Relaxed crystal structures

Y2ScN3 (P-3m1), relaxed in r2SCANh:
{"group": "P-3m1", "cell": {"a": 3.369, "c": 8.247}, "sites": [["Y", "2d", "1/3", "2/3", 0.3267], ["Sc", "1a", 0, 0, 0], ["N", "1b", 0, 0, 0.5], ["N", "2d", "1/3", "2/3", 0.8458]]}
